Relaxed structures from a DFT study of an adlayer of atomic P on Ir(111)

They can include metastable forms and reference structures, such as a clean host or a free molecule. Learned potentials proposed many of the starting structures, and made any amorphous part.

A slab (Ir96P14), relaxed in rev-vdW-DF2 with the first 64 atoms held:
110
Lattice="10.9144 0 0 -5.4572 9.4522 0 0 0 27.5" pbc="T T F"
Ir 1.364 0.788 6
Ir 4.093 0.788 6
Ir 6.822 0.788 6
Ir 9.55 0.788 6
Ir 0 3.151 6
Ir 2.729 3.151 6
Ir 5.457 3.151 6
Ir 8.186 3.151 6
Ir -1.364 5.514 6
Ir 1.364 5.514 6
Ir 4.093 5.514 6
Ir 6.822 5.514 6
Ir -2.729 7.877 6
Ir 0 7.877 6
Ir 2.729 7.877 6
Ir 5.457 7.877 6
Ir 0 0 8.228
Ir 2.729 0 8.228
Ir 5.457 0 8.228
Ir 8.186 0 8.228
Ir -1.364 2.363 8.228
Ir 1.364 2.363 8.228
Ir 4.093 2.363 8.228
Ir 6.822 2.363 8.228
Ir -2.729 4.726 8.228
Ir 0 4.726 8.228
Ir 2.729 4.726 8.228
Ir 5.457 4.726 8.228
Ir -4.093 7.089 8.228
Ir -1.364 7.089 8.228
Ir 1.364 7.089 8.228
Ir 4.093 7.089 8.228
Ir 0 1.575 10.456
Ir 2.729 1.575 10.456
Ir 5.457 1.575 10.456
Ir 8.186 1.575 10.456
Ir -1.364 3.938 10.456
Ir 1.364 3.938 10.456
Ir 4.093 3.938 10.456
Ir 6.822 3.938 10.456
Ir -2.729 6.301 10.456
Ir 0 6.301 10.456
Ir 2.729 6.301 10.456
Ir 5.457 6.301 10.456
Ir -4.093 8.665 10.456
Ir -1.364 8.665 10.456
Ir 1.364 8.665 10.456
Ir 4.093 8.665 10.456
Ir 1.364 0.788 12.684
Ir 4.093 0.788 12.684
Ir 6.822 0.788 12.684
Ir 9.55 0.788 12.684
Ir 0 3.151 12.684
Ir 2.729 3.151 12.684
Ir 5.457 3.151 12.684
Ir 8.186 3.151 12.684
Ir -1.364 5.514 12.684
Ir 1.364 5.514 12.684
Ir 4.093 5.514 12.684
Ir 6.822 5.514 12.684
Ir -2.729 7.877 12.684
Ir 0 7.877 12.684
Ir 2.729 7.877 12.684
Ir 5.457 7.877 12.684
Ir 0.002 0.009 14.917
Ir 2.725 0.01 14.88
Ir 5.451 -0.001 14.889
Ir 8.193 0.004 14.9
Ir -1.359 2.356 14.923
Ir 1.357 2.354 14.904
Ir 4.083 2.361 14.88
Ir 6.828 2.366 14.915
Ir -2.724 4.717 14.908
Ir 0.012 4.715 14.878
Ir 2.723 4.72 14.88
Ir 5.46 4.73 14.933
Ir -4.093 7.094 14.907
Ir -1.358 7.09 14.893
Ir 1.362 7.086 14.892
Ir 4.097 7.092 14.912
Ir 2.762 1.561 17.085
Ir 5.465 1.568 17.147
Ir 1.387 3.95 17.08
Ir -2.728 6.288 17.069
Ir -1.316 3.943 17.216
Ir 4.089 3.915 17.158
Ir -0.011 6.268 17.193
Ir 2.741 6.275 17.16
Ir -1.383 8.648 17.203
Ir 1.356 8.636 17.208
Ir -4.056 8.683 17.213
Ir 8.22 1.582 17.297
Ir 4.128 8.656 17.273
Ir 0.108 1.623 17.383
Ir 6.839 3.943 17.38
Ir 5.487 6.284 17.374
P 6.693 0.786 18.967
P 5.234 3.007 18.995
P 8.356 3.182 19.041
P 3.881 5.358 18.999
P 7.114 5.673 19.005
P 2.685 7.745 18.966
P -0.082 7.812 18.964
P 5.578 7.994 19.041
P 9.655 0.802 19.078
P -0.638 5.127 19.182
P -2.699 8.665 19.186
P 2.982 1.433 19.421
P 1.397 4.212 19.416
P 0.861 2.067 19.639

A slab (Ir96P16), relaxed in rev-vdW-DF2 with the first 64 atoms held:
112
Lattice="10.9144 0 0 -5.4572 9.4522 0 0 0 27.5" pbc="T T F"
Ir 1.364 0.788 6
Ir 4.093 0.788 6
Ir 6.822 0.788 6
Ir 9.55 0.788 6
Ir 0 3.151 6
Ir 2.729 3.151 6
Ir 5.457 3.151 6
Ir 8.186 3.151 6
Ir -1.364 5.514 6
Ir 1.364 5.514 6
Ir 4.093 5.514 6
Ir 6.822 5.514 6
Ir -2.729 7.877 6
Ir 0 7.877 6
Ir 2.729 7.877 6
Ir 5.457 7.877 6
Ir 0 0 8.228
Ir 2.729 0 8.228
Ir 5.457 0 8.228
Ir 8.186 0 8.228
Ir -1.364 2.363 8.228
Ir 1.364 2.363 8.228
Ir 4.093 2.363 8.228
Ir 6.822 2.363 8.228
Ir -2.729 4.726 8.228
Ir 0 4.726 8.228
Ir 2.729 4.726 8.228
Ir 5.457 4.726 8.228
Ir -4.093 7.089 8.228
Ir -1.364 7.089 8.228
Ir 1.364 7.089 8.228
Ir 4.093 7.089 8.228
Ir 0 1.575 10.456
Ir 2.729 1.575 10.456
Ir 5.457 1.575 10.456
Ir 8.186 1.575 10.456
Ir -1.364 3.938 10.456
Ir 1.364 3.938 10.456
Ir 4.093 3.938 10.456
Ir 6.822 3.938 10.456
Ir -2.729 6.301 10.456
Ir 0 6.301 10.456
Ir 2.729 6.301 10.456
Ir 5.457 6.301 10.456
Ir -4.093 8.665 10.456
Ir -1.364 8.665 10.456
Ir 1.364 8.665 10.456
Ir 4.093 8.665 10.456
Ir 1.364 0.788 12.684
Ir 4.093 0.788 12.684
Ir 6.822 0.788 12.684
Ir 9.55 0.788 12.684
Ir 0 3.151 12.684
Ir 2.729 3.151 12.684
Ir 5.457 3.151 12.684
Ir 8.186 3.151 12.684
Ir -1.364 5.514 12.684
Ir 1.364 5.514 12.684
Ir 4.093 5.514 12.684
Ir 6.822 5.514 12.684
Ir -2.729 7.877 12.684
Ir 0 7.877 12.684
Ir 2.729 7.877 12.684
Ir 5.457 7.877 12.684
Ir 2.745 0.008 14.909
Ir 1.38 2.364 14.902
Ir 4.089 2.352 14.9
Ir 6.819 2.36 14.911
Ir 9.542 2.361 14.894
Ir -2.723 4.716 14.888
Ir 0.006 4.734 14.914
Ir 2.727 4.723 14.892
Ir 5.462 4.72 14.893
Ir -1.343 7.081 14.908
Ir 1.361 7.078 14.904
Ir 4.089 7.079 14.907
Ir 6.822 7.077 14.888
Ir -0.001 9.449 14.891
Ir 2.726 9.443 14.898
Ir 5.455 9.451 14.878
Ir -4.075 8.669 17.042
Ir 0.012 1.597 17.079
Ir -1.347 3.92 17.115
Ir 1.369 3.929 17.138
Ir 4.058 3.928 17.124
Ir 8.257 1.521 17.215
Ir 5.463 1.577 17.246
Ir -2.709 6.304 17.163
Ir 2.744 6.259 17.204
Ir 5.449 6.313 17.209
Ir -1.376 8.637 17.2
Ir 1.391 8.671 17.154
Ir 4.132 8.672 17.247
Ir 6.858 3.946 17.25
Ir 2.649 1.538 17.38
Ir 0.001 6.212 17.419
P 6.991 2.34 18.968
P 4.069 2.467 18.97
P 5.277 4.792 19.023
P 1.419 7.252 18.999
P -0.02 9.399 18.951
P -1.966 7.38 19.142
P 8.927 0.317 19.237
P 7.62 5.257 19.185
P 4.926 7.588 19.17
P -3.918 8.481 19.33
P -0.179 1.718 19.365
P -1.591 3.789 19.451
P 1.578 4.022 19.46
P 3.052 5.753 19.539
P 1.975 1.141 19.707
P -0.124 5.423 19.773

A slab (Ir96P16), relaxed in rev-vdW-DF2 with the first 64 atoms held:
112
Lattice="10.9144 0 0 -5.4572 9.4522 0 0 0 27.5" pbc="T T F"
Ir 1.364 0.788 6
Ir 4.093 0.788 6
Ir 6.822 0.788 6
Ir 9.55 0.788 6
Ir 0 3.151 6
Ir 2.729 3.151 6
Ir 5.457 3.151 6
Ir 8.186 3.151 6
Ir -1.364 5.514 6
Ir 1.364 5.514 6
Ir 4.093 5.514 6
Ir 6.822 5.514 6
Ir -2.729 7.877 6
Ir 0 7.877 6
Ir 2.729 7.877 6
Ir 5.457 7.877 6
Ir 0 0 8.228
Ir 2.729 0 8.228
Ir 5.457 0 8.228
Ir 8.186 0 8.228
Ir -1.364 2.363 8.228
Ir 1.364 2.363 8.228
Ir 4.093 2.363 8.228
Ir 6.822 2.363 8.228
Ir -2.729 4.726 8.228
Ir 0 4.726 8.228
Ir 2.729 4.726 8.228
Ir 5.457 4.726 8.228
Ir -4.093 7.089 8.228
Ir -1.364 7.089 8.228
Ir 1.364 7.089 8.228
Ir 4.093 7.089 8.228
Ir 0 1.575 10.456
Ir 2.729 1.575 10.456
Ir 5.457 1.575 10.456
Ir 8.186 1.575 10.456
Ir -1.364 3.938 10.456
Ir 1.364 3.938 10.456
Ir 4.093 3.938 10.456
Ir 6.822 3.938 10.456
Ir -2.729 6.301 10.456
Ir 0 6.301 10.456
Ir 2.729 6.301 10.456
Ir 5.457 6.301 10.456
Ir -4.093 8.665 10.456
Ir -1.364 8.665 10.456
Ir 1.364 8.665 10.456
Ir 4.093 8.665 10.456
Ir 1.364 0.788 12.684
Ir 4.093 0.788 12.684
Ir 6.822 0.788 12.684
Ir 9.55 0.788 12.684
Ir 0 3.151 12.684
Ir 2.729 3.151 12.684
Ir 5.457 3.151 12.684
Ir 8.186 3.151 12.684
Ir -1.364 5.514 12.684
Ir 1.364 5.514 12.684
Ir 4.093 5.514 12.684
Ir 6.822 5.514 12.684
Ir -2.729 7.877 12.684
Ir 0 7.877 12.684
Ir 2.729 7.877 12.684
Ir 5.457 7.877 12.684
Ir 0.014 0 14.896
Ir 8.184 0.006 14.898
Ir 9.543 2.348 14.921
Ir 1.371 2.354 14.893
Ir 4.108 2.361 14.905
Ir 6.833 2.354 14.896
Ir -2.709 4.714 14.885
Ir -0.001 4.732 14.898
Ir 2.743 4.726 14.896
Ir 5.473 4.721 14.918
Ir -4.078 7.087 14.905
Ir -1.352 7.08 14.896
Ir 1.358 7.074 14.92
Ir 4.1 7.08 14.893
Ir -2.713 9.447 14.918
Ir 0.019 9.44 14.885
Ir -0.037 1.586 17.141
Ir -1.363 3.911 17.119
Ir 1.344 3.929 17.067
Ir 2.691 6.312 17.14
Ir 1.366 8.638 17.119
Ir 4.072 8.655 17.067
Ir 2.726 1.6 17.226
Ir 5.46 1.568 17.158
Ir 6.843 3.949 17.173
Ir 4.067 3.979 17.244
Ir -2.725 6.294 17.157
Ir 5.455 6.327 17.227
Ir -4.119 8.706 17.244
Ir -1.343 8.675 17.173
Ir 8.215 1.494 17.429
Ir 0.029 6.221 17.428
P 6.685 2.454 18.93
P -1.501 7.181 18.929
P 4.809 0.394 19.132
P 7.536 5.123 19.132
P 1.991 0.45 19.178
P 3.535 2.789 19.189
P 4.72 5.176 19.178
P 6.264 7.517 19.189
P 1.396 3.588 19.328
P 4.124 8.31 19.328
P 0.125 1.746 19.474
P -1.489 3.897 19.462
P 2.852 6.469 19.472
P 1.242 8.621 19.461
P 8.339 0.715 19.733
P 0.15 5.442 19.733

A slab (Ir96P16), relaxed in rev-vdW-DF2 with the first 64 atoms held:
112
Lattice="10.9144 0 0 -5.4572 9.4522 0 0 0 27.5" pbc="T T F"
Ir 1.364 0.788 6
Ir 4.093 0.788 6
Ir 6.822 0.788 6
Ir 9.55 0.788 6
Ir 0 3.151 6
Ir 2.729 3.151 6
Ir 5.457 3.151 6
Ir 8.186 3.151 6
Ir -1.364 5.514 6
Ir 1.364 5.514 6
Ir 4.093 5.514 6
Ir 6.822 5.514 6
Ir -2.729 7.877 6
Ir 0 7.877 6
Ir 2.729 7.877 6
Ir 5.457 7.877 6
Ir 0 0 8.228
Ir 2.729 0 8.228
Ir 5.457 0 8.228
Ir 8.186 0 8.228
Ir -1.364 2.363 8.228
Ir 1.364 2.363 8.228
Ir 4.093 2.363 8.228
Ir 6.822 2.363 8.228
Ir -2.729 4.726 8.228
Ir 0 4.726 8.228
Ir 2.729 4.726 8.228
Ir 5.457 4.726 8.228
Ir -4.093 7.089 8.228
Ir -1.364 7.089 8.228
Ir 1.364 7.089 8.228
Ir 4.093 7.089 8.228
Ir 0 1.575 10.456
Ir 2.729 1.575 10.456
Ir 5.457 1.575 10.456
Ir 8.186 1.575 10.456
Ir -1.364 3.938 10.456
Ir 1.364 3.938 10.456
Ir 4.093 3.938 10.456
Ir 6.822 3.938 10.456
Ir -2.729 6.301 10.456
Ir 0 6.301 10.456
Ir 2.729 6.301 10.456
Ir 5.457 6.301 10.456
Ir -4.093 8.665 10.456
Ir -1.364 8.665 10.456
Ir 1.364 8.665 10.456
Ir 4.093 8.665 10.456
Ir 1.364 0.788 12.684
Ir 4.093 0.788 12.684
Ir 6.822 0.788 12.684
Ir 9.55 0.788 12.684
Ir 0 3.151 12.684
Ir 2.729 3.151 12.684
Ir 5.457 3.151 12.684
Ir 8.186 3.151 12.684
Ir -1.364 5.514 12.684
Ir 1.364 5.514 12.684
Ir 4.093 5.514 12.684
Ir 6.822 5.514 12.684
Ir -2.729 7.877 12.684
Ir 0 7.877 12.684
Ir 2.729 7.877 12.684
Ir 5.457 7.877 12.684
Ir -1.353 2.359 14.912
Ir 1.357 2.37 14.907
Ir 4.088 2.359 14.881
Ir 6.82 2.36 14.887
Ir -2.722 4.734 14.912
Ir -0.004 4.723 14.915
Ir 2.723 4.721 14.892
Ir 5.452 4.72 14.883
Ir -1.36 7.076 14.908
Ir 1.363 7.082 14.893
Ir 4.085 7.08 14.884
Ir 6.824 7.082 14.909
Ir -2.733 9.449 14.906
Ir -0.001 9.449 14.883
Ir 2.721 9.449 14.877
Ir 5.456 9.451 14.908
Ir 4.082 3.942 17.149
Ir 6.841 3.95 17.137
Ir 2.718 6.284 17.122
Ir -4.088 8.653 17.106
Ir 2.714 1.561 17.183
Ir 5.454 1.562 17.224
Ir 8.226 1.557 17.15
Ir -1.394 3.904 17.187
Ir 1.41 3.929 17.213
Ir 0.031 6.323 17.218
Ir 5.455 6.302 17.183
Ir -1.375 8.636 17.179
Ir 1.38 8.633 17.154
Ir 4.112 8.637 17.179
Ir -0.006 1.556 17.31
Ir -2.738 6.278 17.316
P 4.017 2.426 18.938
P 0.021 9.339 18.927
P 8.31 0.036 18.989
P 6.948 2.425 18.96
P 0.004 4.714 19.026
P 5.579 4.782 18.986
P 4.799 7.485 19.109
P 1.462 1.377 19.226
P -2.137 7.648 19.23
P 2.584 6.179 19.429
P -0.78 1.51 19.531
P -1.871 3.652 19.531
P -3.166 5.654 19.545
P -4.108 8.63 19.491
P 2.006 3.96 19.573
P 0.4 6.817 19.574

A slab (Ir96P16), relaxed in rev-vdW-DF2 with the first 64 atoms held:
112
Lattice="10.9144 0 0 -5.4572 9.4522 0 0 0 27.5" pbc="T T F"
Ir 1.364 0.788 6
Ir 4.093 0.788 6
Ir 6.822 0.788 6
Ir 9.55 0.788 6
Ir 0 3.151 6
Ir 2.729 3.151 6
Ir 5.457 3.151 6
Ir 8.186 3.151 6
Ir -1.364 5.514 6
Ir 1.364 5.514 6
Ir 4.093 5.514 6
Ir 6.822 5.514 6
Ir -2.729 7.877 6
Ir 0 7.877 6
Ir 2.729 7.877 6
Ir 5.457 7.877 6
Ir 0 0 8.228
Ir 2.729 0 8.228
Ir 5.457 0 8.228
Ir 8.186 0 8.228
Ir -1.364 2.363 8.228
Ir 1.364 2.363 8.228
Ir 4.093 2.363 8.228
Ir 6.822 2.363 8.228
Ir -2.729 4.726 8.228
Ir 0 4.726 8.228
Ir 2.729 4.726 8.228
Ir 5.457 4.726 8.228
Ir -4.093 7.089 8.228
Ir -1.364 7.089 8.228
Ir 1.364 7.089 8.228
Ir 4.093 7.089 8.228
Ir 0 1.575 10.456
Ir 2.729 1.575 10.456
Ir 5.457 1.575 10.456
Ir 8.186 1.575 10.456
Ir -1.364 3.938 10.456
Ir 1.364 3.938 10.456
Ir 4.093 3.938 10.456
Ir 6.822 3.938 10.456
Ir -2.729 6.301 10.456
Ir 0 6.301 10.456
Ir 2.729 6.301 10.456
Ir 5.457 6.301 10.456
Ir -4.093 8.665 10.456
Ir -1.364 8.665 10.456
Ir 1.364 8.665 10.456
Ir 4.093 8.665 10.456
Ir 1.364 0.788 12.684
Ir 4.093 0.788 12.684
Ir 6.822 0.788 12.684
Ir 9.55 0.788 12.684
Ir 0 3.151 12.684
Ir 2.729 3.151 12.684
Ir 5.457 3.151 12.684
Ir 8.186 3.151 12.684
Ir -1.364 5.514 12.684
Ir 1.364 5.514 12.684
Ir 4.093 5.514 12.684
Ir 6.822 5.514 12.684
Ir -2.729 7.877 12.684
Ir 0 7.877 12.684
Ir 2.729 7.877 12.684
Ir 5.457 7.877 12.684
Ir 4.116 2.35 14.913
Ir 6.843 2.349 14.882
Ir -1.353 2.371 14.903
Ir 1.379 2.353 14.878
Ir -2.712 4.721 14.885
Ir -0.017 4.73 14.922
Ir 2.737 4.725 14.879
Ir 5.471 4.72 14.906
Ir -4.078 7.078 14.917
Ir -1.338 7.085 14.904
Ir 1.35 7.098 14.916
Ir 4.103 7.085 14.886
Ir -5.439 9.449 14.899
Ir -2.711 9.445 14.907
Ir 0.013 9.434 14.921
Ir 2.72 9.444 14.9
Ir 1.345 3.911 17.04
Ir 2.707 6.311 17.044
Ir -0.001 1.585 17.136
Ir 8.21 1.56 17.082
Ir 6.815 3.923 17.148
Ir -2.721 6.297 17.122
Ir 4.099 8.697 17.078
Ir 2.727 1.606 17.19
Ir 5.5 1.583 17.215
Ir 4.077 3.957 17.227
Ir -4.128 8.643 17.195
Ir 5.425 6.316 17.295
Ir -1.341 8.661 17.262
Ir -1.369 3.865 17.417
Ir 0.06 6.218 17.42
Ir 1.464 8.637 17.45
P 7.981 4.858 18.926
P 2.545 0.098 18.958
P 5.443 0.072 19
P -1.458 7.064 18.977
P 3.546 2.716 19.183
P 6.24 2.771 19.16
P 4.711 5.121 19.223
P 6.154 7.477 19.218
P 1.485 3.512 19.273
P 2.731 6.244 19.316
P 4.41 8.915 19.35
P 8.089 1.594 19.424
P 0.267 1.622 19.48
P 0.679 5.54 19.688
P -1.316 3.157 19.762
P 2.293 8.352 19.755

A slab (Ir96P17), relaxed in rev-vdW-DF2 with the first 64 atoms held:
113
Lattice="10.9144 0 0 -5.4572 9.4522 0 0 0 27.5" pbc="T T F"
Ir 1.364 0.788 6
Ir 4.093 0.788 6
Ir 6.822 0.788 6
Ir 9.55 0.788 6
Ir 0 3.151 6
Ir 2.729 3.151 6
Ir 5.457 3.151 6
Ir 8.186 3.151 6
Ir -1.364 5.514 6
Ir 1.364 5.514 6
Ir 4.093 5.514 6
Ir 6.822 5.514 6
Ir -2.729 7.877 6
Ir 0 7.877 6
Ir 2.729 7.877 6
Ir 5.457 7.877 6
Ir 0 0 8.228
Ir 2.729 0 8.228
Ir 5.457 0 8.228
Ir 8.186 0 8.228
Ir -1.364 2.363 8.228
Ir 1.364 2.363 8.228
Ir 4.093 2.363 8.228
Ir 6.822 2.363 8.228
Ir -2.729 4.726 8.228
Ir 0 4.726 8.228
Ir 2.729 4.726 8.228
Ir 5.457 4.726 8.228
Ir -4.093 7.089 8.228
Ir -1.364 7.089 8.228
Ir 1.364 7.089 8.228
Ir 4.093 7.089 8.228
Ir 0 1.575 10.456
Ir 2.729 1.575 10.456
Ir 5.457 1.575 10.456
Ir 8.186 1.575 10.456
Ir -1.364 3.938 10.456
Ir 1.364 3.938 10.456
Ir 4.093 3.938 10.456
Ir 6.822 3.938 10.456
Ir -2.729 6.301 10.456
Ir 0 6.301 10.456
Ir 2.729 6.301 10.456
Ir 5.457 6.301 10.456
Ir -4.093 8.665 10.456
Ir -1.364 8.665 10.456
Ir 1.364 8.665 10.456
Ir 4.093 8.665 10.456
Ir 1.364 0.788 12.684
Ir 4.093 0.788 12.684
Ir 6.822 0.788 12.684
Ir 9.55 0.788 12.684
Ir 0 3.151 12.684
Ir 2.729 3.151 12.684
Ir 5.457 3.151 12.684
Ir 8.186 3.151 12.684
Ir -1.364 5.514 12.684
Ir 1.364 5.514 12.684
Ir 4.093 5.514 12.684
Ir 6.822 5.514 12.684
Ir -2.729 7.877 12.684
Ir 0 7.877 12.684
Ir 2.729 7.877 12.684
Ir 5.457 7.877 12.684
Ir 2.745 0 14.903
Ir 6.828 2.345 14.892
Ir 1.36 2.363 14.877
Ir 4.102 2.359 14.882
Ir 9.541 2.355 14.892
Ir 0.004 4.726 14.903
Ir 2.728 4.724 14.899
Ir 5.46 4.726 14.88
Ir 8.183 4.727 14.856
Ir -1.348 7.096 14.929
Ir 1.365 7.102 14.922
Ir 4.098 7.096 14.885
Ir 6.821 7.087 14.882
Ir 2.729 9.439 14.925
Ir 5.452 9.442 14.883
Ir 0.01 9.44 14.957
Ir 2.782 1.597 17.147
Ir 8.22 1.565 17.138
Ir -1.383 3.924 17.125
Ir 6.811 3.929 17.111
Ir 4.116 3.978 17.095
Ir -2.729 6.308 17.138
Ir 2.754 6.298 17.12
Ir 5.484 6.288 17.147
Ir 0.044 1.574 17.15
Ir -0.004 6.281 17.224
Ir -4.066 8.687 17.15
Ir 4.135 8.726 17.233
Ir 5.516 1.578 17.317
Ir 1.402 3.921 17.301
Ir -1.3 8.629 17.34
Ir 1.409 8.623 17.466
P -0.18 3.103 18.938
P -2.648 4.763 18.946
P 4.06 0.932 19.013
P 3.82 7.271 19.004
P -3.428 7.51 19.038
P 1.06 0.568 19.078
P 6.032 3.044 19.134
P 1.48 5.569 19.081
P 2.406 2.775 19.201
P 4.175 4.213 19.434
P 6.605 0.47 19.469
P 8.483 1.658 19.486
P -0.709 5.928 19.475
P 5.618 6.139 19.575
P 4.428 9.363 19.568
P 1.743 7.793 19.741
P -1.332 8.085 19.735

A slab (Ir96P17), relaxed in rev-vdW-DF2 with the first 64 atoms held:
113
Lattice="10.9144 0 0 -5.4572 9.4522 0 0 0 27.5" pbc="T T F"
Ir 1.364 0.788 6
Ir 4.093 0.788 6
Ir 6.822 0.788 6
Ir 9.55 0.788 6
Ir 0 3.151 6
Ir 2.729 3.151 6
Ir 5.457 3.151 6
Ir 8.186 3.151 6
Ir -1.364 5.514 6
Ir 1.364 5.514 6
Ir 4.093 5.514 6
Ir 6.822 5.514 6
Ir -2.729 7.877 6
Ir 0 7.877 6
Ir 2.729 7.877 6
Ir 5.457 7.877 6
Ir 0 0 8.228
Ir 2.729 0 8.228
Ir 5.457 0 8.228
Ir 8.186 0 8.228
Ir -1.364 2.363 8.228
Ir 1.364 2.363 8.228
Ir 4.093 2.363 8.228
Ir 6.822 2.363 8.228
Ir -2.729 4.726 8.228
Ir 0 4.726 8.228
Ir 2.729 4.726 8.228
Ir 5.457 4.726 8.228
Ir -4.093 7.089 8.228
Ir -1.364 7.089 8.228
Ir 1.364 7.089 8.228
Ir 4.093 7.089 8.228
Ir 0 1.575 10.456
Ir 2.729 1.575 10.456
Ir 5.457 1.575 10.456
Ir 8.186 1.575 10.456
Ir -1.364 3.938 10.456
Ir 1.364 3.938 10.456
Ir 4.093 3.938 10.456
Ir 6.822 3.938 10.456
Ir -2.729 6.301 10.456
Ir 0 6.301 10.456
Ir 2.729 6.301 10.456
Ir 5.457 6.301 10.456
Ir -4.093 8.665 10.456
Ir -1.364 8.665 10.456
Ir 1.364 8.665 10.456
Ir 4.093 8.665 10.456
Ir 1.364 0.788 12.684
Ir 4.093 0.788 12.684
Ir 6.822 0.788 12.684
Ir 9.55 0.788 12.684
Ir 0 3.151 12.684
Ir 2.729 3.151 12.684
Ir 5.457 3.151 12.684
Ir 8.186 3.151 12.684
Ir -1.364 5.514 12.684
Ir 1.364 5.514 12.684
Ir 4.093 5.514 12.684
Ir 6.822 5.514 12.684
Ir -2.729 7.877 12.684
Ir 0 7.877 12.684
Ir 2.729 7.877 12.684
Ir 5.457 7.877 12.684
Ir 2.722 0.008 14.906
Ir 8.191 0.014 14.938
Ir 10.907 0.005 14.895
Ir 1.367 2.365 14.883
Ir 4.107 2.352 14.883
Ir 6.849 2.362 14.915
Ir 9.527 2.354 14.895
Ir 0.007 4.725 14.899
Ir 2.73 4.735 14.878
Ir 5.466 4.734 14.915
Ir 8.174 4.71 14.897
Ir -1.367 7.101 14.903
Ir 1.363 7.098 14.878
Ir 4.108 7.105 14.928
Ir 6.809 7.082 14.927
Ir 0.025 9.451 14.877
Ir 5.575 1.55 17.079
Ir 1.425 3.938 17.103
Ir 4.125 3.927 17.121
Ir -1.345 3.952 17.131
Ir 2.768 6.337 17.145
Ir -1.301 8.716 17.108
Ir 0.027 1.603 17.155
Ir 2.772 1.609 17.167
Ir -2.663 6.31 17.174
Ir 0.035 6.316 17.173
Ir -4.048 8.686 17.227
Ir 1.389 8.669 17.166
Ir 4.114 8.725 17.16
Ir 6.885 3.918 17.291
Ir 5.483 6.304 17.389
Ir 7.978 1.161 18.799
P 5.277 2.889 18.867
P 3.86 5.368 18.925
P 1.384 6.867 18.947
P -0.46 2.975 18.994
P -3.277 7.513 19.049
P 0.755 0.491 19.07
P -1.433 5.465 19.066
P -0.874 9.185 19.315
P 7.41 4.506 19.437
P 4.126 8.938 19.44
P 2.613 1.817 19.508
P 1.507 3.818 19.501
P 6.002 6.263 19.818
P 1.276 8.992 19.809
P 9.401 1.966 20.632
P 7.301 2.623 20.627
P -1.87 7.824 20.647

A slab (Ir96P17), relaxed in rev-vdW-DF2 with the first 64 atoms held:
113
Lattice="10.9144 0 0 -5.4572 9.4522 0 0 0 27.5" pbc="T T F"
Ir 1.364 0.788 6
Ir 4.093 0.788 6
Ir 6.822 0.788 6
Ir 9.55 0.788 6
Ir 0 3.151 6
Ir 2.729 3.151 6
Ir 5.457 3.151 6
Ir 8.186 3.151 6
Ir -1.364 5.514 6
Ir 1.364 5.514 6
Ir 4.093 5.514 6
Ir 6.822 5.514 6
Ir -2.729 7.877 6
Ir 0 7.877 6
Ir 2.729 7.877 6
Ir 5.457 7.877 6
Ir 0 0 8.228
Ir 2.729 0 8.228
Ir 5.457 0 8.228
Ir 8.186 0 8.228
Ir -1.364 2.363 8.228
Ir 1.364 2.363 8.228
Ir 4.093 2.363 8.228
Ir 6.822 2.363 8.228
Ir -2.729 4.726 8.228
Ir 0 4.726 8.228
Ir 2.729 4.726 8.228
Ir 5.457 4.726 8.228
Ir -4.093 7.089 8.228
Ir -1.364 7.089 8.228
Ir 1.364 7.089 8.228
Ir 4.093 7.089 8.228
Ir 0 1.575 10.456
Ir 2.729 1.575 10.456
Ir 5.457 1.575 10.456
Ir 8.186 1.575 10.456
Ir -1.364 3.938 10.456
Ir 1.364 3.938 10.456
Ir 4.093 3.938 10.456
Ir 6.822 3.938 10.456
Ir -2.729 6.301 10.456
Ir 0 6.301 10.456
Ir 2.729 6.301 10.456
Ir 5.457 6.301 10.456
Ir -4.093 8.665 10.456
Ir -1.364 8.665 10.456
Ir 1.364 8.665 10.456
Ir 4.093 8.665 10.456
Ir 1.364 0.788 12.684
Ir 4.093 0.788 12.684
Ir 6.822 0.788 12.684
Ir 9.55 0.788 12.684
Ir 0 3.151 12.684
Ir 2.729 3.151 12.684
Ir 5.457 3.151 12.684
Ir 8.186 3.151 12.684
Ir -1.364 5.514 12.684
Ir 1.364 5.514 12.684
Ir 4.093 5.514 12.684
Ir 6.822 5.514 12.684
Ir -2.729 7.877 12.684
Ir 0 7.877 12.684
Ir 2.729 7.877 12.684
Ir 5.457 7.877 12.684
Ir 2.737 0.011 14.907
Ir 8.204 0 14.923
Ir 4.086 2.348 14.878
Ir 1.372 2.361 14.911
Ir 6.841 2.359 14.881
Ir 9.543 2.357 14.883
Ir -2.727 4.731 14.87
Ir 0.01 4.735 14.922
Ir 2.717 4.725 14.897
Ir 5.465 4.73 14.906
Ir -1.351 7.082 14.916
Ir 1.352 7.086 14.901
Ir 4.091 7.083 14.931
Ir 6.81 7.082 14.895
Ir 0.014 9.447 14.876
Ir 5.458 9.443 14.882
Ir 0.002 1.586 17.135
Ir 5.467 1.569 17.117
Ir 4.108 3.912 17.052
Ir -4.04 8.679 17.145
Ir -1.307 8.687 17.103
Ir 1.41 8.67 17.107
Ir 1.382 3.927 17.194
Ir -1.331 3.977 17.151
Ir 6.82 3.957 17.151
Ir -2.691 6.33 17.16
Ir 4.104 8.631 17.189
Ir 8.215 1.536 17.261
Ir 2.72 6.309 17.252
Ir 5.438 6.278 17.301
Ir 2.746 1.601 17.363
Ir 0.001 6.321 17.448
P 6.685 2.529 18.941
P -2.659 4.787 18.93
P 3.927 5.195 18.904
P 0.471 0.276 18.954
P -0.667 2.826 19.01
P -3.356 7.495 19.019
P 4.324 1.909 19.218
P 1.476 6.684 19.318
P -0.819 9.137 19.284
P 1.358 8.889 19.454
P 1.321 3.698 19.55
P 4.276 8.43 19.57
P 8.547 1.449 19.679
P 5.694 6.573 19.749
P 2.125 1.604 19.765
P -0.635 6.015 19.765
P -1.834 7.745 20.659
